Relaxed surfaces of BHf4N2 (R-3m)

Miller indices refer to the conventional cell with roughly a = 3.3 Å, c = 31.6 Å. A slab's termination, or an adsorbate's site, needn't be the most stable one. Unless it was free, the lattice is the bulk crystal's, which may come from another functional.

A (0 1 -1 11) slab (12 B, 48 Hf and 24 N atoms), relaxed in r2SCAN:
84
Lattice="3.2813 0 0 0 29.5745 0 0 0 27.0984" pbc="T T F"
Hf 0 26.434 7.387
Hf 1.641 12.074 8.027
N 0 24.65 8.311
N 1.641 10.054 8.53
Hf 0 19.271 8.458
Hf 1.641 4.664 8.572
B 0 28.4 8.572
Hf 0 22.632 8.739
Hf 1.641 7.996 8.901
B 1.641 27.619 8.914
N 1.641 2.657 9.024
N 0 17.268 8.967
Hf 1.641 0.481 9.178
Hf 0 15.112 9.258
B 0 12.726 9.383
Hf 1.641 25.168 9.809
Hf 0 10.405 10.054
N 1.641 22.879 10.15
N 0 8.15 10.322
Hf 1.641 17.511 10.375
Hf 0 2.837 10.453
N 1.641 15.283 10.709
Hf 1.641 20.627 10.69
N 0 0.644 10.812
Hf 0 5.918 10.832
Hf 0 27.873 11.002
Hf 1.641 13.04 11.178
B 0 25.567 11.378
B 1.641 10.764 11.636
Hf 0 23.217 11.855
Hf 1.641 8.445 12.071
N 0 20.944 12.225
Hf 1.641 0.762 12.312
N 1.641 6.194 12.427
Hf 0 15.535 12.365
N 1.641 28.135 12.642
N 0 13.352 12.804
Hf 0 18.767 12.768
Hf 1.641 4.036 12.89
Hf 1.641 25.851 13.032
Hf 0 11.087 13.238
B 1.641 23.564 13.44
B 0 8.784 13.658
Hf 1.641 21.261 13.86
Hf 0 6.497 14.067
Hf 0 28.312 14.209
Hf 1.641 13.581 14.33
N 1.641 18.996 14.294
N 0 4.213 14.457
Hf 1.641 16.813 14.734
N 0 26.154 14.671
Hf 0 2.011 14.786
N 1.641 11.403 14.873
Hf 0 23.902 15.027
Hf 1.641 9.13 15.243
B 0 21.583 15.463
B 1.641 6.781 15.721
Hf 0 19.308 15.92
Hf 1.641 4.474 16.096
N 1.641 2.129 16.286
Hf 1.641 26.43 16.267
Hf 0 11.721 16.409
N 0 17.064 16.389
Hf 1.641 29.511 16.645
Hf 0 14.836 16.723
N 1.641 24.198 16.776
N 0 9.469 16.949
Hf 1.641 21.943 17.044
Hf 0 7.18 17.29
B 1.641 19.622 17.715
Hf 1.641 17.236 17.841
Hf 0 2.292 17.921
N 0 0.117 18.075
N 1.641 15.08 18.131
B 0 4.729 18.184
Hf 0 24.351 18.198
Hf 1.641 9.716 18.36
B 1.641 3.948 18.526
Hf 0 27.684 18.527
Hf 1.641 13.076 18.641
N 0 22.294 18.568
N 1.641 7.698 18.788
Hf 0 20.274 19.071
Hf 1.641 5.914 19.712

A (1 0 -1 13) slab (6 B, 24 Hf and 12 N atoms), relaxed in r2SCAN:
42
Lattice="3.2813 0 0 -1.6407 16.1781 0 0 0 26.5477" pbc="T T F"
Hf 0 2.581 7.681
N 1.641 1.162 7.825
Hf 1.641 15.656 8.27
B 0 13.941 8.46
Hf 1.641 12.405 9.182
Hf 1.641 4.833 9.418
N 0 10.764 9.528
N 0 3.284 9.648
Hf 1.641 9.39 9.945
Hf 1.641 1.607 10.14
B 1.641 16.174 10.455
Hf 0 14.594 10.907
Hf 0 6.944 11.296
N 1.641 12.968 11.278
N 1.641 5.418 11.489
Hf 0 11.432 11.741
Hf 0 3.776 11.959
B 1.641 2.172 12.344
Hf 0 0.558 12.728
Hf 1.641 9.098 13.038
N 0 15.128 13.134
N 0 7.539 13.413
Hf 1.641 13.569 13.51
Hf 1.641 5.931 13.819
B 0 4.317 14.203
Hf 1.641 2.713 14.589
Hf 0 11.235 14.807
N 0 1.07 15.058
N 1.641 9.699 15.27
Hf 0 15.723 15.251
Hf 0 8.073 15.641
B 1.641 6.493 16.093
Hf 0 4.882 16.408
Hf 1.641 13.277 16.603
N 1.641 3.205 16.899
N 0 11.903 17.019
Hf 0 1.656 17.13
Hf 1.641 10.262 17.366
B 0 8.726 18.087
Hf 1.641 7.011 18.278
N 0 5.327 18.723
Hf 1.641 3.908 18.867

A (0001) slab (1 B, 4 Hf and 2 N atoms), relaxed in r2SCAN:
7
Lattice="3.2813 0 0 -1.6407 2.8417 0 0 0 22.9072" pbc="T T F"
Hf 0 0 7.563
N 0 1.894 8.684
Hf 1.641 0.947 10.128
B 0 0 11.454
Hf 0 1.894 12.779
N 1.641 0.947 14.223
Hf 0 0 15.344

A (1 0 -1 16) slab (7 B, 28 Hf and 14 N atoms), relaxed in r2SCAN:
49
Lattice="3.2813 0 0 0 18.4334 0 0 0 27.9713" pbc="T T F"
Hf 0 2.243 7.678
N 1.641 0.84 7.962
Hf 0 17.668 8.577
B 1.641 15.984 8.945
Hf 1.641 4.619 9.175
N 0 3.163 9.579
Hf 0 14.534 9.811
Hf 1.641 1.54 10.223
N 1.641 12.936 10.323
B 0 18.408 10.705
Hf 0 6.964 10.782
Hf 0 11.612 10.873
N 1.641 5.519 11.18
Hf 1.641 16.885 11.307
Hf 0 3.888 11.811
N 0 15.309 11.842
B 1.641 2.338 12.363
Hf 1.641 9.305 12.467
Hf 1.641 13.835 12.453
N 0 7.808 12.785
Hf 0 0.778 12.895
Hf 1.641 6.227 13.438
N 1.641 17.648 13.478
B 0 4.673 13.986
Hf 0 11.633 13.971
Hf 0 16.146 14.001
Hf 1.641 3.118 14.534
N 1.641 10.131 14.493
Hf 0 8.568 15.076
N 0 1.537 15.186
Hf 1.641 0.041 15.504
Hf 1.641 13.944 15.519
B 1.641 7.007 15.608
N 0 12.47 16.129
Hf 0 5.458 16.16
Hf 1.641 10.894 16.665
N 1.641 3.827 16.792
Hf 0 16.167 17.099
Hf 0 2.382 17.189
B 0 9.371 17.267
N 1.641 14.843 17.648
Hf 1.641 7.806 17.748
Hf 0 13.245 18.16
N 0 6.183 18.392
Hf 1.641 4.727 18.796
B 1.641 11.795 19.027
Hf 0 10.111 19.394
N 1.641 8.506 20.01
Hf 0 7.103 20.293

A (1 0 -1 19) slab (8 B, 32 Hf and 16 N atoms), relaxed in r2SCAN:
56
Lattice="3.2813 0 0 -1.6407 20.8327 0 0 0 28.9873" pbc="T T F"
Hf 0 1.982 7.678
N 1.641 0.608 8.07
Hf 1.641 19.889 8.812
Hf 1.641 4.446 8.986
B 0 18.242 9.308
N 0 3.035 9.51
Hf 1.641 1.481 10.273
Hf 1.641 16.864 10.284
Hf 0 6.912 10.419
N 1.641 5.516 10.912
N 0 15.316 10.917
B 1.641 20.793 10.875
Hf 1.641 14.038 11.566
Hf 0 19.325 11.595
Hf 0 3.944 11.674
Hf 1.641 9.393 11.85
N 1.641 17.796 12.249
B 1.641 2.448 12.345
N 0 7.973 12.339
Hf 0 0.934 12.998
Hf 0 16.379 12.97
Hf 1.641 6.409 13.106
Hf 0 11.859 13.328
N 0 20.259 13.699
B 0 4.908 13.779
N 1.641 10.401 13.767
Hf 1.641 18.806 14.337
Hf 1.641 3.404 14.441
Hf 0 8.871 14.547
Hf 1.641 14.301 14.65
N 0 1.874 15.22
B 1.641 7.367 15.208
N 0 12.848 15.288
Hf 1.641 0.416 15.659
Hf 0 5.866 15.881
Hf 1.641 11.34 15.989
Hf 0 16.728 16.017
N 1.641 4.302 16.648
B 0 9.827 16.643
N 1.641 15.312 16.738
Hf 0 2.881 17.137
Hf 1.641 8.33 17.313
Hf 0 13.782 17.392
Hf 1.641 19.069 17.421
N 0 6.759 18.076
B 1.641 12.314 18.112
N 0 17.791 18.07
Hf 1.641 5.362 18.568
Hf 0 10.794 18.714
Hf 1.641 16.243 18.703
N 1.641 9.239 19.478
B 0 14.865 19.679
Hf 0 7.829 20.002
Hf 1.641 13.218 20.176
N 0 11.666 20.917
Hf 1.641 10.293 21.309

A (1 0 -1 31) slab (11 B, 44 Hf and 22 N atoms), relaxed in r2SCAN:
77
Lattice="3.2813 0 0 -1.6407 31.1825 0 0 0 30.0957" pbc="T T F"
Hf 0 1.329 7.694
N 1.641 0.048 8.323
Hf 1.641 3.969 8.536
N 0 2.683 9.315
Hf 1.641 29.84 9.329
Hf 0 6.62 9.51
B 0 28.305 10.108
Hf 1.641 1.296 10.348
N 1.641 5.352 10.258
Hf 1.641 9.303 10.461
N 0 8.027 11.197
B 1.641 31.101 11.196
Hf 0 3.958 11.284
Hf 1.641 27.13 11.309
Hf 0 11.998 11.388
N 1.641 10.721 12.132
Hf 0 29.781 12.146
B 1.641 2.615 12.216
Hf 1.641 6.636 12.246
N 0 25.726 12.222
Hf 1.641 14.701 12.323
Hf 0 1.24 13.136
N 0 13.431 13.062
Hf 1.641 24.591 13.094
N 1.641 28.4 13.07
B 0 5.294 13.185
Hf 0 9.34 13.182
Hf 0 17.444 13.272
N 1.641 16.153 13.976
Hf 1.641 3.933 14.105
B 1.641 7.995 14.118
Hf 1.641 12.045 14.112
Hf 0 27.147 14.05
N 0 31.078 14.098
Hf 1.641 20.183 14.225
N 0 18.854 14.942
Hf 1.641 29.767 14.862
B 0 10.704 15.048
Hf 0 14.754 15.044
Hf 0 6.653 15.051
N 0 2.554 15.153
Hf 0 22.823 15.233
Hf 1.641 1.225 15.871
Hf 1.641 9.363 15.984
B 1.641 13.413 15.978
Hf 1.641 17.475 15.991
N 1.641 21.513 15.997
Hf 1.641 25.443 16.045
N 1.641 5.255 16.119
Hf 0 3.964 16.823
Hf 0 12.068 16.914
B 0 16.114 16.911
N 0 7.977 17.033
Hf 0 20.167 16.96
N 0 24.191 17.026
Hf 0 28 17.002
Hf 1.641 6.707 17.772
Hf 1.641 14.772 17.85
B 1.641 18.793 17.879
Hf 1.641 22.809 17.95
N 1.641 26.864 17.874
N 1.641 10.686 17.964
Hf 0 9.409 18.708
Hf 0 17.45 18.811
Hf 0 25.46 18.786
N 0 13.381 18.899
B 0 21.49 18.9
Hf 1.641 12.105 19.634
Hf 1.641 20.112 19.748
N 1.641 16.056 19.838
B 1.641 24.285 19.988
Hf 0 14.788 20.585
N 0 18.725 20.78
Hf 0 22.75 20.767
Hf 1.641 17.439 21.56
N 1.641 21.36 21.773
Hf 0 20.079 22.402

A (1 0 -1 22) slab (8 B, 32 Hf and 16 N atoms), relaxed in r2SCAN:
56
Lattice="3.2813 0 0 0 23.3316 0 0 0 28.4523" pbc="T T F"
Hf 0 1.777 7.683
N 1.641 0.427 8.152
Hf 1.641 4.306 8.838
Hf 0 22.253 8.983
N 0 2.928 9.453
B 1.641 20.633 9.571
Hf 0 6.83 10.126
Hf 1.641 1.42 10.31
Hf 0 19.317 10.624
N 1.641 5.476 10.709
B 0 23.278 10.987
Hf 1.641 9.419 11.412
N 1.641 17.808 11.355
Hf 0 3.957 11.558
Hf 1.641 21.852 11.774
N 0 8.042 11.95
Hf 0 16.571 12.08
B 1.641 2.507 12.32
N 0 20.361 12.525
Hf 0 12.012 12.674
Hf 1.641 6.511 12.834
Hf 0 1.028 13.07
N 1.641 10.601 13.236
Hf 1.641 18.993 13.346
B 0 5.061 13.599
N 1.641 22.9 13.865
Hf 1.641 14.522 13.981
Hf 0 9.099 14.103
Hf 1.641 3.591 14.349
Hf 0 21.501 14.471
N 0 13.123 14.587
B 1.641 7.63 14.853
Hf 0 17.029 15.107
N 0 2.09 15.217
Hf 1.641 11.663 15.382
Hf 0 6.18 15.618
Hf 1.641 0.679 15.778
N 1.641 15.661 15.927
B 0 10.184 16.132
Hf 1.641 19.451 16.372
N 1.641 4.649 16.502
Hf 0 14.171 16.678
Hf 1.641 8.734 16.895
Hf 0 3.272 17.041
N 0 18.214 17.097
B 1.641 12.744 17.465
N 0 7.214 17.743
Hf 1.641 16.705 17.829
Hf 0 11.271 18.142
Hf 1.641 5.861 18.326
B 0 15.39 18.881
N 1.641 9.763 19
Hf 1.641 13.769 19.47
Hf 0 8.385 19.614
N 0 12.264 20.3
Hf 1.641 10.913 20.769

A (1 0 -1 25) slab (9 B, 36 Hf and 18 N atoms), relaxed in r2SCAN:
63
Lattice="3.2813 0 0 -1.6407 25.9012 0 0 0 29.1363" pbc="T T F"
Hf 0 1.598 7.687
N 1.641 0.274 8.222
Hf 1.641 4.176 8.716
Hf 1.641 24.715 9.125
N 0 2.834 9.399
B 0 23.127 9.792
Hf 0 6.759 9.879
Hf 1.641 1.372 10.33
N 1.641 5.435 10.529
Hf 1.641 21.866 10.905
Hf 1.641 9.372 11.026
B 1.641 25.837 11.078
Hf 0 3.965 11.453
N 0 8.044 11.663
N 0 20.396 11.71
Hf 0 24.451 11.932
Hf 0 12.03 12.164
B 1.641 2.555 12.286
Hf 1.641 19.198 12.495
Hf 1.641 6.573 12.604
N 1.641 10.681 12.779
N 1.641 23.003 12.754
Hf 0 1.117 13.107
Hf 1.641 14.682 13.306
B 0 5.163 13.44
Hf 0 21.678 13.64
Hf 0 9.208 13.737
N 0 13.307 13.933
N 0 25.601 13.972
Hf 1.641 3.738 14.261
Hf 0 17.254 14.494
B 1.641 7.794 14.568
Hf 1.641 24.236 14.642
Hf 1.641 11.851 14.875
N 0 2.282 15.203
N 1.641 15.889 15.164
Hf 0 6.381 15.4
Hf 1.641 19.812 15.496
B 0 10.425 15.696
Hf 1.641 0.906 15.83
Hf 0 14.471 16.03
N 1.641 4.907 16.358
N 0 18.487 16.382
Hf 1.641 9.016 16.533
Hf 0 22.292 16.641
B 1.641 13.033 16.851
Hf 0 3.559 16.972
Hf 1.641 17.039 17.205
N 1.641 21.093 17.426
N 0 7.544 17.474
Hf 0 11.623 17.683
Hf 1.641 6.216 18.11
B 0 15.653 18.058
Hf 0 19.623 18.231
N 1.641 10.154 18.608
Hf 1.641 14.216 18.806
Hf 0 8.829 19.257
B 1.641 18.362 19.344
N 0 12.754 19.738
Hf 0 16.775 20.011
Hf 1.641 11.413 20.42
N 1.641 15.314 20.914
Hf 0 13.99 21.449

A (1 0 -1 28) slab (10 B, 40 Hf and 20 N atoms), relaxed in r2SCAN:
70
Lattice="3.2813 0 0 0 28.5225 0 0 0 29.6703" pbc="T T F"
Hf 0 1.451 7.69
N 1.641 0.15 8.277
Hf 1.641 4.064 8.618
Hf 0 27.25 9.238
N 0 2.753 9.353
Hf 0 6.687 9.677
B 1.641 25.69 9.966
Hf 1.641 1.331 10.341
N 1.641 5.393 10.38
Hf 1.641 9.342 10.717
Hf 0 24.476 11.128
B 0 28.448 11.145
Hf 0 3.964 11.363
N 0 8.039 11.407
Hf 0 12.007 11.737
N 1.641 23.04 11.992
Hf 1.641 27.097 12.051
B 1.641 2.59 12.25
Hf 1.641 6.613 12.409
N 1.641 10.708 12.435
Hf 1.641 14.711 12.774
Hf 0 21.876 12.825
N 0 25.686 12.93
Hf 0 1.185 13.125
B 0 5.239 13.302
Hf 0 9.286 13.436
N 0 13.395 13.439
Hf 0 17.414 13.814
Hf 1.641 24.399 13.868
N 1.641 28.33 14.046
Hf 1.641 3.849 14.179
B 1.641 7.909 14.324
Hf 1.641 11.962 14.458
N 1.641 16.066 14.488
Hf 0 26.993 14.767
Hf 1.641 20.027 14.903
N 0 2.431 15.182
Hf 0 6.535 15.213
B 0 10.588 15.346
Hf 0 14.648 15.492
N 0 18.689 15.624
Hf 0 22.62 15.802
Hf 1.641 1.083 15.856
N 1.641 5.102 16.231
Hf 1.641 9.211 16.235
B 1.641 13.258 16.368
Hf 1.641 17.312 16.545
N 1.641 21.333 16.74
Hf 1.641 25.144 16.845
Hf 0 3.786 16.896
N 0 7.789 17.236
Hf 0 11.884 17.261
B 0 15.907 17.42
Hf 0 19.922 17.619
N 0 23.979 17.678
Hf 1.641 6.49 17.934
N 1.641 10.458 18.263
Hf 1.641 14.533 18.308
B 1.641 18.571 18.526
Hf 1.641 22.544 18.542
Hf 0 9.155 18.953
N 0 13.104 19.291
Hf 0 17.166 19.329
B 0 21.329 19.704
Hf 1.641 11.81 19.994
N 1.641 15.744 20.317
Hf 1.641 19.77 20.433
Hf 0 14.433 21.053
N 0 18.347 21.393
Hf 1.641 17.046 21.98
